Relaxed structures: amorphous Si50Ge10Se40

A learned potential made each cell by melting and quenching, and DFT then relaxed it at 0 K.

A cell of the glass, with its volume free (10 Ge, 40 Se and 50 Si atoms), relaxed in r2SCAN+rVV10:
100
Lattice="13.6641 0 0 0 13.6641 0 0 0 13.6641" pbc="T T T"
Si 12.333 5.346 0.195
Se 7.79 9.425 0.203
Si 5.171 13.17 0.205
Se 2.904 13.22 0.555
Se 4.306 4.676 0.714
Se 12.663 12.195 0.818
Si 9.568 10.708 0.859
Si 2.021 4.711 0.981
Si 1.683 8.562 1.166
Si 8.369 4.224 1.295
Se 1.301 2.545 1.372
Ge 13.18 9.925 1.498
Se 3.733 9.424 1.67
Si 10.941 8.966 1.811
Ge 7.182 2.185 1.864
Se 7.317 6.094 2.145
Se 6.119 12.117 2.144
Si 9.126 0.788 2.18
Si 8.614 12.223 2.38
Si 12.379 4.814 2.494
Si 1.605 6.543 2.491
Si 10.161 4.218 2.84
Si 0.064 3.001 3.208
Se 12.46 1.159 3.623
Se 13.19 6.661 3.57
Se 5.587 2.039 3.667
Si 10.34 2.075 3.729
Si 9.68 8.109 3.682
Si 8.889 5.895 3.835
Si 3.251 8.914 3.836
Se 7.559 9.029 3.882
Si 5.544 13.452 4.017
Se 3.241 6.655 4.09
Si 8.255 11.185 4.412
Se 1.343 10.014 4.52
Se 3.333 13.226 4.563
Se 1.856 3.292 4.664
Se 4.775 9.737 5.286
Se 11.036 8.711 5.416
Si 3.011 11.16 5.602
Se 6.914 12.613 5.651
Se 9.969 2.052 5.986
Se 8.075 5.623 5.959
Si 9.846 10.559 5.991
Se 11.427 12.158 6.31
Se 0.353 0.209 6.706
Si 8.301 3.453 6.702
Ge 1.305 2.361 6.759
Se 6.283 2.407 7.001
Ge 1.283 6.136 7.154
Se 13.33 3.987 7.57
Se 13.51 8.142 7.67
Se 8.307 10.195 7.658
Si 2.596 11.193 7.915
Se 3.115 1.725 8.201
Si 1.883 13.432 8.432
Se 4.726 10.591 8.588
Si 11.534 12.1 8.598
Se 4.509 5.099 8.827
Se 8.931 3.629 8.897
Si 1.048 9.603 8.942
Si 7.01 2.362 9.192
Se 10.925 0.553 9.34
Si 9.671 10.889 9.331
Si 2.409 5.846 9.4
Se 7.746 7.042 9.599
Si 13.253 3.493 9.846
Si 13.326 11.286 9.951
Ge 4.95 13.261 10.242
Si 7.319 0.392 10.444
Se 11.654 5.048 10.382
Ge 2.268 8.03 10.365
Se 10.454 9.025 10.381
Si 4.318 9.196 10.365
Si 12.736 1.28 10.511
Si 5.672 3.942 10.505
Si 0.784 13.285 10.502
Si 1.414 4.398 10.943
Si 6.462 8.435 10.903
Si 8.727 12.137 11.044
Si 7.21 5.534 11.279
Si 11.815 10.474 11.526
Si 7.318 10.434 11.845
Ge 2.877 13.639 11.797
Se 2.514 2.562 11.963
Si 5.418 11.747 12.052
Se 3.546 10.419 12.164
Ge 8.107 1.752 12.26
Si 11.034 4.091 12.384
Si 4.66 3.247 12.557
Si 8.672 4.098 12.6
Se 5.928 6.957 12.586
Si 1.287 7.84 12.578
Se 12 1.952 12.685
Si 0.798 5.585 12.869
Ge 12.844 8.918 12.934
Si 10.61 11.998 12.884
Si 6.086 1.616 13.517
Ge 9.816 0.532 13.55
Se 10.997 7.302 13.6

A cell of the glass, with its volume free (10 Ge, 40 Se and 50 Si atoms), relaxed in r2SCAN+rVV10:
100
Lattice="13.6705 0 0 0 13.6705 0 0 0 13.6705" pbc="T T T"
Si 13.202 9.369 0.171
Si 13.152 2.391 0.328
Se 4.602 3.517 0.331
Se 5.484 6.721 0.365
Si 1.445 12.885 0.515
Ge 9.735 3.221 0.641
Si 0.088 7.048 0.577
Se 3.456 10.028 0.72
Si 2.53 4.233 1.086
Si 1.258 10.614 1.318
Si 4.111 1.542 1.413
Se 7.771 4.29 1.428
Si 11.189 13.412 1.379
Si 10.1 11.361 1.503
Si 10.037 7.401 1.613
Si 11.347 9.386 1.634
Si 7.536 13.571 1.736
Si 0.583 0.948 1.775
Si 2.112 6.413 1.818
Ge 11.809 3.714 1.904
Si 12.018 6.112 1.943
Si 9.461 1.234 1.959
Si 7.04 9.576 2.066
Si 4.712 9.498 2.579
Ge 2.235 2.413 2.662
Si 8.117 11.562 2.742
Se 5.672 0.697 2.811
Se 12.789 13.403 3.055
Si 3.827 7.385 3.186
Si 8.431 8.026 3.323
Se 0.943 10.002 3.52
Se 5.329 5.631 3.651
Si 12.473 9.134 3.684
Si 1.268 6.037 3.983
Si 12.734 6.792 4.069
Se 4.128 11.103 4.14
Se 9.924 1.024 4.219
Se 9.591 4.656 4.201
Se 12.796 3.093 4.451
Ge 1.505 3.721 4.655
Si 6.888 6.854 4.754
Si 8.037 11.302 5.009
Si 9.263 9.368 5.112
Se 2.659 7.452 5.18
Si 9.066 2.761 5.384
Ge 11.632 5.043 5.369
Se 11.382 10.212 5.397
Se 6.774 2.703 5.531
Si 5.873 10.825 5.556
Se 5.872 8.551 6.269
Se 7.677 5.918 6.718
Se 9.089 12.688 6.697
Ge 8.239 8.236 7.06
Se 1.332 10.87 7.059
Ge 1.731 3.88 7.151
Se 2.711 1.407 7.301
Se 4.149 4.693 7.292
Se 12.691 0.194 7.393
Se 5.309 12.085 7.399
Si 9.986 2.779 7.628
Si 6.736 1.935 7.686
Se 11.407 4.642 7.721
Si 7.234 13.292 7.867
Si 10.553 0.559 8.215
Si 4.519 2.681 8.174
Se 1.992 7.547 8.44
Si 13.613 12.076 8.492
Se 11.573 8.723 8.665
Se 8.152 3.154 9.023
Si 1.529 9.73 9.063
Se 7.852 8.88 9.3
Si 2.055 1.283 9.562
Si 12.999 10.158 9.724
Se 0.33 2.724 9.833
Se 7.581 13.026 10.096
Se 5.161 6.334 10.238
Si 9.939 9.16 10.214
Si 1.347 12.828 10.223
Si 2.883 6.45 10.258
Si 9.895 13.344 10.292
Se 3.938 2.4 10.484
Se 2.847 11.074 10.473
Ge 2.025 4.168 10.923
Si 10.305 11.212 11.342
Se 10.497 7.49 11.675
Se 10.156 1.416 11.832
Se 5.895 9.7 11.912
Si 12.54 10.68 11.952
Si 4.877 7.671 12.114
Se 2.58 7.797 12.068
Ge 0.002 12.811 12.221
Se 13.402 5.746 12.324
Ge 7.335 5.362 12.92
Si 11.982 0.666 12.997
Si 0.966 3.929 13.086
Si 8.836 11.262 13.195
Se 7.167 12.916 13.246
Si 8.813 7.315 13.268
Se 3.463 0.036 13.413
Si 7.586 9.307 13.452

A cell of the glass, with its volume free (10 Ge, 40 Se and 50 Si atoms), relaxed in r2SCAN+rVV10:
100
Lattice="13.6176 0 0 0 13.6176 0 0 0 13.6176" pbc="T T T"
Si 9.935 0.766 0.132
Si 12.755 8.105 0.331
Si 12.483 11.93 0.345
Si 7.66 0.473 0.572
Si 6.12 6.734 0.634
Si 10.209 3.031 0.68
Si 0.248 10.099 0.723
Se 13.581 0.31 0.764
Si 2.401 6.5 0.78
Si 6.472 4.474 1.114
Ge 8.048 11.715 1.135
Si 10.405 12.406 1.383
Ge 2.181 4.172 1.669
Si 8.327 3.411 1.975
Si 10.026 6.727 1.996
Se 12.01 3.439 2.102
Se 12.293 7.011 2.274
Se 4.812 12.753 2.371
Ge 5.152 7.795 2.537
Si 2.791 8.039 2.498
Se 8.813 8.605 2.455
Se 7.491 1.398 2.693
Se 4.793 3.974 2.675
Si 1.557 10.052 2.667
Si 13.524 13.44 3.02
Si 6.609 11.511 3.151
Si 9.193 4.973 3.406
Si 11.453 12.409 3.474
Se 1.203 4.794 3.838
Si 1.724 12.172 3.753
Si 5.312 5.891 3.958
Si 6.147 9.365 3.995
Se 11.588 10.082 3.978
Si 11.037 3.825 4.232
Si 2.126 6.781 4.386
Si 3.742 13.193 4.373
Se 0.111 1.491 4.546
Si 0.259 9.771 4.613
Si 7.554 6.044 4.668
Ge 8.185 8.376 4.829
Se 10.244 13.603 4.987
Se 7.062 12.362 5.304
Se 3.78 1.622 5.436
Si 11.579 1.811 5.353
Se 4.452 9.582 5.602
Se 11.989 5.35 5.702
Se 3.923 6.117 5.743
Se 0.718 7.923 5.844
Se 0.835 11.625 5.813
Si 4.893 11.782 5.792
Se 8.082 2.474 5.905
Ge 9.714 10.178 5.926
Ge 8.03 4.821 6.587
Ge 10.289 5.201 7.46
Ge 4.958 1.271 7.555
Si 12.025 1.898 7.721
Se 0.631 2.629 7.71
Se 11.062 9.128 7.668
Si 7.083 2.463 7.972
Se 6.078 4.551 7.977
Se 4.748 12.416 8.051
Se 11.771 13.231 8.108
Si 10.041 7.325 8.603
Se 7.792 7.772 8.873
Si 10.62 3.353 8.981
Si 1.767 1.223 9.07
Se 0.985 10.999 9.119
Se 13.444 7.247 9.189
Si 2.592 12.611 9.188
Se 3.736 2.324 9.344
Se 2.992 5.979 9.478
Ge 8.566 2.332 9.941
Se 4.104 9.163 9.867
Si 13.107 12.606 9.855
Si 11.512 6.861 10.359
Si 6.98 6.59 10.733
Si 11.55 4.56 10.824
Si 1.088 6.244 10.78
Si 4.584 7.07 10.78
Se 0.468 0.789 10.915
Se 7.102 11.219 11.047
Si 7.822 4.292 11.199
Si 4.895 10.727 11.326
Se 3.57 12.609 11.273
Se 10.315 0.207 11.533
Se 0.114 4.271 11.604
Se 10.179 10.085 11.576
Ge 11.762 11.902 11.713
Se 3.98 4.068 12.286
Si 11.162 8.129 12.278
Si 9.862 4.495 12.463
Se 1.564 9.708 12.469
Se 6.03 1.133 12.703
Si 6.152 3.444 12.697
Si 1.052 7.453 12.799
Si 7.622 7.715 12.781
Si 4.22 6.307 12.977
Si 7.252 10.085 13.054
Si 9.644 6.683 13.31
Se 4.928 10.001 13.485

A cell of the glass, with its volume free (10 Ge, 40 Se and 50 Si atoms), relaxed in r2SCAN+rVV10:
100
Lattice="13.7673 0 0 0 13.7673 0 0 0 13.7673" pbc="T T T"
Si 3.253 8.791 0.035
Se 7.967 4.234 0.138
Si 4.097 10.998 0.326
Se 11.475 2.13 0.601
Si 12.664 10.843 0.987
Se 0.455 4.637 1.059
Se 5.574 6.289 1.47
Si 10.821 12.212 1.486
Se 2.04 7.724 1.636
Se 12.103 8.707 1.564
Se 5.439 2.494 1.739
Se 0.973 11.532 1.719
Ge 3.323 0.455 2.094
Si 7.689 3.047 2.097
Si 12.632 3.339 2.125
Si 10.721 0.647 2.164
Se 10.121 6.288 2.296
Se 4.568 12.125 2.25
Se 8.442 0.911 2.485
Si 3.921 7.157 2.793
Ge 8.304 9.787 3.064
Si 10.425 8.479 3.183
Si 11.544 4.941 3.435
Se 10.014 11.601 3.517
Se 13.696 1.98 3.703
Se 4.817 9.031 3.686
Si 11.818 0.7 4.236
Ge 7.948 4.225 4.232
Se 13.516 5.824 4.187
Se 3.293 5.558 4.32
Se 7.2 6.492 4.441
Se 13.264 10.453 4.903
Se 6.11 2.783 5.07
Si 10.209 4.174 5.188
Si 11.598 8.784 5.241
Si 8.041 10.062 5.542
Si 12.559 12.62 5.653
Si 10.595 2.002 5.797
Si 4.258 8.886 5.894
Si 12.737 6.889 6.049
Se 7.686 12.35 5.977
Si 3.071 6.857 6.196
Se 0.905 13.42 6.279
Se 3.166 10.734 6.558
Si 7.343 6.771 6.705
Si 9.861 9.193 6.74
Si 6.412 8.898 6.777
Si 11.022 5.566 6.993
Si 12.34 2.586 7.131
Si 6.861 2.876 7.181
Ge 0.974 7.505 7.285
Ge 0.898 10.112 7.313
Si 8.91 1.715 7.425
Si 9.418 7.076 7.72
Si 11.341 12.491 7.71
Si 8.987 13.154 7.684
Si 0.122 1.102 7.911
Se 4.05 5.404 7.898
Si 6.428 5.085 7.957
Si 10.728 10.39 8.466
Se 1.824 2.455 8.612
Ge 11.876 4.136 8.706
Se 6.174 9.839 8.838
Se 5.69 1.806 8.858
Se 12.338 8.906 9.206
Si 12.894 13.321 9.355
Se 9.432 2.544 9.548
Si 0.366 4.04 9.496
Ge 1.079 6.287 9.483
Se 1.136 12.159 9.746
Se 8.06 12.739 9.733
Si 3.412 6.533 9.921
Si 8.761 6.942 10.006
Se 3.459 8.838 10.115
Si 9.256 10.844 10.19
Si 7.24 2.686 10.329
Ge 7.009 5.187 10.288
Si 7.704 9.019 10.324
Se 11.765 0.176 11.221
Si 4.971 5.745 11.492
Si 12.133 8.466 11.471
Si 0.297 7.162 11.602
Se 0.378 3.325 11.671
Si 0.943 11.091 11.754
Ge 10.744 11.806 11.801
Si 10.185 7.225 11.888
Si 1.921 8.898 11.868
Se 6.917 1.281 12.135
Se 4.187 3.779 12.339
Se 11.034 5.127 12.472
Si 6.85 8.951 12.49
Si 12.595 10.52 12.473
Si 13.348 5.18 12.746
Se 5.94 11.082 12.677
Ge 5.122 7.433 13.19
Si 6.088 2.999 13.375
Se 2.473 0.604 13.54
Se 8.88 8.306 13.512
Si 2.117 12.143 13.518
Se 9.256 12.177 13.599

A cell of the glass, with its volume free (10 Ge, 40 Se and 50 Si atoms), relaxed in r2SCAN+rVV10:
100
Lattice="13.5733 0 0 0 13.5733 0 0 0 13.5733" pbc="T T T"
Se 0.9 7.61 0.111
Si 13.385 0.522 0.173
Si 9.928 2.298 0.195
Si 6.426 9.527 0.218
Se 7.778 1.021 0.301
Si 12.024 3.523 0.281
Se 7.722 5.214 0.31
Se 4.589 8.187 0.285
Si 12.098 10.522 0.769
Si 0.472 11.857 0.875
Se 5.903 11.621 0.992
Ge 11.372 5.598 1.368
Se 13.512 2.322 1.604
Se 7.986 8.639 1.596
Se 2.208 5.354 1.658
Ge 8.951 10.83 1.901
Se 3.53 2.142 2.06
Si 9.181 4.999 2.126
Si 1.004 7.192 2.398
Se 9.502 2.754 2.494
Ge 4.359 8.69 2.618
Si 11.023 10.106 2.789
Si 5.368 10.836 3.068
Si 1.365 11.267 3.057
Si 3.42 4.152 3.162
Si 12.508 6.556 3.225
Se 5.557 4.9 3.397
Si 2.092 9.023 3.384
Si 4.027 0.94 3.941
Se 6.293 1.122 3.92
Ge 7.649 11.155 3.941
Ge 3.484 12.178 3.86
Se 11.204 12.013 4.046
Si 5.325 7.079 4.097
Ge 10.896 8.112 4.082
Si 9.156 6.372 4.171
Se 12.471 4.564 4.375
Si 13.36 11.816 4.825
Se 2.314 4.057 5.148
Si 7.331 7.438 5.122
Se 13.494 0.534 5.176
Si 6.986 12.978 5.254
Si 10.686 5.228 5.696
Si 2.612 9.084 5.703
Si 7.492 9.633 5.839
Si 3.173 2.072 5.852
Se 4.191 7.467 6.057
Si 3.506 11.252 6.098
Se 8.765 0.255 6.401
Si 11.067 8.862 6.365
Si 5.858 11.3 6.53
Si 12.855 10.335 6.699
Si 1.4 0.968 6.883
Se 10.316 3.294 6.864
Se 7.064 5.23 7.1
Se 0.299 6.624 7.09
Se 4.977 1.969 7.292
Si 11.592 6.786 7.27
Si 0.977 8.821 7.405
Si 9.157 9.569 7.569
Si 2.246 12.544 7.674
Si 5.374 4.087 8.124
Se 11.848 11.871 8.205
Se 3.351 5.105 8.279
Se 0.471 2.308 8.532
Ge 8.923 4.415 8.476
Si 8.225 13.11 8.471
Se 6.392 11.69 8.723
Si 10.288 6.292 9.196
Se 8.691 7.951 9.206
Si 9.583 11.344 9.164
Se 4.296 8.897 9.317
Ge 0.476 12.235 9.324
Si 2.02 8.923 9.579
Se 3.233 12.88 9.679
Si 3.87 6.688 9.825
Si 7.5 1.075 10.067
Si 13.52 0.799 10.199
Ge 5.057 0.877 10.292
Si 8.066 3.29 10.439
Si 5.855 4.021 10.391
Se 1.731 6.897 10.604
Se 11.229 0.828 10.68
Se 12.509 9.32 10.944
Si 0.936 10.514 10.91
Se 5.669 6.175 11.12
Se 4.256 2.814 11.442
Si 10.813 5.503 11.471
Si 8.771 11.348 11.557
Se 12.764 4.349 11.73
Se 7.31 9.55 11.684
Se 1.192 1.249 12.048
Se 5.212 12.849 12.049
Si 7.458 13.348 12.014
Si 9.112 4.056 12.403
Se 2.014 11.086 12.858
Si 11.14 0.407 12.985
Si 12.54 8.619 13.12
Se 10.646 7.252 13.153
Ge 10.231 11.748 13.414

A cell of the glass, with its volume free (10 Ge, 40 Se and 50 Si atoms), relaxed in r2SCAN+rVV10:
100
Lattice="13.5302 0 0 0 13.5302 0 0 0 13.5302" pbc="T T T"
Se 11.102 9.842 0.052
Si 4.368 3.002 0.236
Se 12.346 3.537 0.337
Ge 5.362 6.731 0.288
Si 6.339 8.956 0.373
Se 12.607 12.975 0.535
Se 2.139 2.351 0.646
Se 1.012 9.972 0.553
Se 5.534 1.062 0.658
Si 3.156 9.241 0.69
Se 8.302 4.618 0.874
Ge 10.682 5.147 0.915
Ge 1.633 12.3 1.211
Ge 9.252 1.284 1.498
Si 8.975 12.449 1.456
Ge 11.673 1.654 1.606
Si 11.096 11.442 1.657
Se 4.567 4.289 2.175
Ge 1.401 6.535 2.346
Si 6.995 9.689 2.526
Ge 7.353 6.049 2.748
Si 2.78 2.936 2.754
Se 12.482 7.461 2.793
Se 8.913 8.336 2.835
Si 2.788 8.507 2.86
Se 7.52 11.851 3.073
Se 7.758 2.212 3.202
Si 11.192 5.531 3.287
Si 0.759 11.858 3.498
Se 4.265 12.732 3.469
Si 12.496 1.604 3.813
Si 1.313 4.509 3.818
Si 12.088 11.092 3.751
Se 4.471 7.349 3.941
Si 3.094 1.104 4.185
Si 12.625 3.902 4.312
Si 5.613 9.273 4.375
Si 0.88 0.416 4.504
Si 9.164 5.603 4.473
Si 2.014 10.11 4.451
Si 12.378 8.933 4.684
Si 4.119 11 5.097
Si 10.815 0.687 5.201
Si 8.78 1.885 5.234
Si 8.978 7.819 5.153
Se 10.616 11.931 5.309
Se 5.46 3.733 5.717
Se 2.225 5.435 5.699
Se 0.731 8.839 5.919
Si 9.544 3.986 6.118
Si 4.012 1.944 6.171
Si 6.967 8.637 6.173
Se 10.861 8.47 6.315
Se 7.681 0.418 6.645
Si 11.864 3.731 6.573
Si 0.497 0.61 6.771
Si 11.879 1.435 7.129
Se 7.283 10.652 7.233
Si 5.127 11.584 7.201
Si 5.427 0.455 7.262
Se 3.621 7.905 7.398
Se 0.583 11.976 7.532
Si 2.063 2.128 7.552
Si 1.537 4.399 7.679
Si 5.79 7.175 7.663
Ge 6.109 4.784 7.838
Si 8.472 4.502 8.12
Se 12.884 5.058 8.137
Se 9.481 6.297 9.176
Se 4.009 11.131 9.161
Si 11.533 0.564 9.276
Se 8.562 2.568 9.34
Si 4.864 1.37 9.376
Si 4.087 8.856 9.428
Si 4.853 3.757 9.618
Si 13.411 12.653 9.584
Se 9.599 12.831 9.551
Ge 2.82 5.137 9.701
Si 2.54 1.526 9.77
Se 6.14 7.925 9.829
Se 12.747 10.717 10.631
Se 6.083 13.521 10.733
Se 11.982 2.139 10.863
Se 1.606 13.268 10.932
Se 1.822 3.299 10.998
Se 2.433 8.608 10.961
Si 9.887 3.104 11.14
Si 9.398 5.412 11.307
Si 5.704 3.713 11.844
Si 9.681 13.038 11.83
Si 6.627 1.592 12.251
Si 11.557 11.657 12.292
Ge 7.169 5.724 12.383
Se 11.057 6.501 12.481
Si 8.926 1.606 12.65
Si 3.242 7.392 12.815
Se 8.196 8.44 12.776
Se 8.035 11.876 12.967
Se 1.434 6.082 13.514
Se 4.784 10.691 13.51
